Relaxed structures from a DFT study of these cases:
- the reaction SiMe3(NMe2) → SiMe3* + NMe2* (SiMe3(NMe2) = (dimethylamino)trimethylsilane) on bare TiN(100)
- the reaction SiMe3(NMe2) → C5H14NSi* + H* (by C-H scission, on the surface's metal atoms; SiMe3(NMe2) = (dimethylamino)trimethylsilane) on bare TiN(100)
- the reaction SiMe3(NMe2) → C5H14NSi* + H* (by C-H scission, with the H going to the surface's N; SiMe3(NMe2) = (dimethylamino)trimethylsilane) on bare TiN(100)
- (dimethylamino)trimethylsilane adsorbed on bare TiN(100)

They can include metastable forms and reference structures, such as a clean host or a free molecule. Learned potentials proposed many of the starting structures, and made any amorphous part.

A slab (C5H15N53SiTi52), relaxed in r2SCAN+rVV10 with the first 52 atoms held:
126
Lattice="10.77 0 0 0 10.77 0 0 0 27.5" pbc="T T F"
N 0 0 6
Ti 2.071 0.414 6
N 4.142 0.828 6
Ti 6.214 1.243 6
N 8.285 1.657 6
Ti 10.356 2.071 6
N 1.657 2.485 6
Ti 3.728 2.9 6
N 5.799 3.314 6
Ti 7.87 3.728 6
N 9.942 4.142 6
Ti 1.243 4.557 6
N 3.314 4.971 6
Ti 5.385 5.385 6
N 7.456 5.799 6
Ti 9.527 6.214 6
N 0.828 6.628 6
Ti 2.9 7.042 6
N 4.971 7.456 6
Ti 7.042 7.87 6
N 9.113 8.285 6
Ti 0.414 8.699 6
N 2.485 9.113 6
Ti 4.557 9.527 6
N 6.628 9.942 6
Ti 8.699 10.356 6
Ti 0 0 8.112
N 2.071 0.414 8.112
Ti 4.142 0.828 8.112
N 6.214 1.243 8.112
Ti 8.285 1.657 8.112
N 10.356 2.071 8.112
Ti 1.657 2.485 8.112
N 3.728 2.9 8.112
Ti 5.799 3.314 8.112
N 7.87 3.728 8.112
Ti 9.942 4.142 8.112
N 1.243 4.557 8.112
Ti 3.314 4.971 8.112
N 5.385 5.385 8.112
Ti 7.456 5.799 8.112
N 9.527 6.214 8.112
Ti 0.828 6.628 8.112
N 2.9 7.042 8.112
Ti 4.971 7.456 8.112
N 7.042 7.87 8.112
Ti 9.113 8.285 8.112
N 0.414 8.699 8.112
Ti 2.485 9.113 8.112
N 4.557 9.527 8.112
Ti 6.628 9.942 8.112
N 8.699 10.356 8.112
Ti 2.072 0.416 10.212
N 4.141 0.828 10.231
Ti 6.213 1.233 10.224
N 8.285 1.661 10.229
Ti 10.36 2.07 10.215
N 1.657 2.486 10.231
Ti 3.726 2.904 10.214
N 5.799 3.317 10.234
Ti 7.866 3.759 10.203
N 9.941 4.144 10.233
Ti 1.238 4.556 10.216
N 3.321 4.973 10.236
Ti 5.419 5.407 10.242
Ti 9.488 6.215 10.243
N 0.825 6.625 10.238
Ti 2.915 7.043 10.234
N 4.977 7.459 10.248
Ti 7.043 7.864 10.243
N 9.108 8.28 10.247
Ti 0.4 8.691 10.233
N 2.486 9.113 10.239
Ti 4.578 9.52 10.238
N 6.63 9.937 10.233
Ti 8.687 10.333 10.235
N 10.767 10.766 10.236
N 7.454 5.806 10.281
Ti 0 0.016 12.228
Ti 4.116 0.835 12.22
Ti 8.303 1.674 12.209
Ti 1.658 2.485 12.227
Ti 5.784 3.282 12.229
Ti 9.97 4.13 12.23
Ti 3.303 4.948 12.224
Ti 0.858 6.617 12.227
Ti 2.464 9.125 12.231
N 7.883 3.688 12.307
Ti 4.88 7.438 12.263
Ti 9.205 8.29 12.262
Ti 6.613 10.057 12.256
N 2.067 0.419 12.384
N 6.206 1.259 12.372
N 10.363 2.069 12.381
N 3.721 2.898 12.387
N 1.247 4.55 12.388
N 5.381 5.379 12.365
N 9.535 6.208 12.365
N 2.898 7.036 12.404
N 0.418 8.7 12.404
N 4.539 9.535 12.374
N 8.71 10.365 12.374
Ti 7.477 5.666 12.494
N 7.031 7.913 12.686
Si 6.965 8.247 14.415
N 7.557 5.29 14.514
H 5.002 6.65 14.648
H 9.399 7.542 14.64
H 7.343 0.064 14.656
H 6.736 3.347 14.749
H 9.074 3.822 14.742
H 5.549 4.68 14.743
H 9.643 5.515 14.746
H 5.597 10.462 14.68
C 6.595 10.075 14.893
C 6.555 4.405 15.06
C 8.825 4.866 15.058
C 5.47 7.446 15.236
C 8.658 8.091 15.23
H 4.711 8.197 15.466
H 9.065 9.08 15.457
H 6.638 9.951 15.982
H 6.568 4.388 16.161
H 8.818 4.838 16.159
H 5.769 6.964 16.17
H 8.575 7.531 16.165

A slab (C5H15N53SiTi52), relaxed in r2SCAN+rVV10 with the first 52 atoms held:
126
Lattice="10.77 0 0 0 10.77 0 0 0 27.5" pbc="T T F"
N 0 0 6
Ti 2.071 0.414 6
N 4.142 0.828 6
Ti 6.214 1.243 6
N 8.285 1.657 6
Ti 10.356 2.071 6
N 1.657 2.485 6
Ti 3.728 2.9 6
N 5.799 3.314 6
Ti 7.87 3.728 6
N 9.942 4.142 6
Ti 1.243 4.557 6
N 3.314 4.971 6
Ti 5.385 5.385 6
N 7.456 5.799 6
Ti 9.527 6.214 6
N 0.828 6.628 6
Ti 2.9 7.042 6
N 4.971 7.456 6
Ti 7.042 7.87 6
N 9.113 8.285 6
Ti 0.414 8.699 6
N 2.485 9.113 6
Ti 4.557 9.527 6
N 6.628 9.942 6
Ti 8.699 10.356 6
Ti 0 0 8.112
N 2.071 0.414 8.112
Ti 4.142 0.828 8.112
N 6.214 1.243 8.112
Ti 8.285 1.657 8.112
N 10.356 2.071 8.112
Ti 1.657 2.485 8.112
N 3.728 2.9 8.112
Ti 5.799 3.314 8.112
N 7.87 3.728 8.112
Ti 9.942 4.142 8.112
N 1.243 4.557 8.112
Ti 3.314 4.971 8.112
N 5.385 5.385 8.112
Ti 7.456 5.799 8.112
N 9.527 6.214 8.112
Ti 0.828 6.628 8.112
N 2.9 7.042 8.112
Ti 4.971 7.456 8.112
N 7.042 7.87 8.112
Ti 9.113 8.285 8.112
N 0.414 8.699 8.112
Ti 2.485 9.113 8.112
N 4.557 9.527 8.112
Ti 6.628 9.942 8.112
N 8.699 10.356 8.112
Ti 2.075 0.42 10.227
N 4.142 0.829 10.242
Ti 6.209 1.246 10.23
N 8.281 1.66 10.238
Ti 10.355 2.073 10.23
N 1.658 2.49 10.242
Ti 3.725 2.938 10.228
N 5.794 3.323 10.241
Ti 7.856 3.75 10.229
N 9.943 4.146 10.238
Ti 1.267 4.566 10.226
N 3.318 4.974 10.24
Ti 9.511 6.214 10.241
N 0.833 6.629 10.248
Ti 2.936 7.018 10.234
Ti 7.02 7.841 10.238
N 9.108 8.28 10.24
Ti 0.419 8.694 10.23
N 2.49 9.106 10.244
Ti 4.564 9.492 10.222
N 6.628 9.935 10.237
Ti 8.701 10.346 10.224
N 0.003 10.768 10.239
Ti 5.37 5.41 10.252
N 7.45 5.796 10.259
N 4.972 7.454 10.258
Ti 4.142 0.831 12.225
Ti 8.286 1.655 12.226
Ti 1.659 2.485 12.24
Ti 5.792 3.304 12.242
Ti 9.942 4.143 12.229
Ti 0.827 6.631 12.238
Ti 9.115 8.288 12.242
Ti 2.49 9.114 12.235
Ti 6.624 9.951 12.225
Ti 0.004 10.767 12.234
N 5.382 5.384 12.348
N 7.054 7.879 12.341
N 2.073 0.415 12.389
N 6.213 1.24 12.395
N 10.356 2.07 12.391
N 3.728 2.885 12.359
N 7.877 3.713 12.35
N 1.228 4.554 12.359
Ti 3.293 4.969 12.446
Ti 7.461 5.782 12.363
N 9.534 6.214 12.385
N 2.893 7.052 12.367
N 0.419 8.702 12.392
N 4.555 9.541 12.351
N 8.7 10.36 12.376
Ti 4.99 7.459 12.504
H 3.27 4.901 14.213
H 6.7 3.522 14.58
H 8.949 7.967 14.641
N 7.349 5.532 14.727
C 5.148 7.547 14.684
H 8.965 4.18 14.797
H 5.378 4.722 14.788
H 7.799 9.294 14.886
H 9.425 5.88 15.018
H 4.911 8.576 14.987
C 6.396 4.456 15.078
H 4.339 6.903 15.052
C 8.668 5.134 15.252
C 8.139 8.336 15.285
Si 6.734 7.084 15.462
H 6.415 4.247 16.155
H 8.642 4.976 16.337
H 8.608 8.535 16.252
C 6.565 6.778 17.311
H 5.746 6.094 17.542
H 7.475 6.403 17.787
H 6.323 7.733 17.788
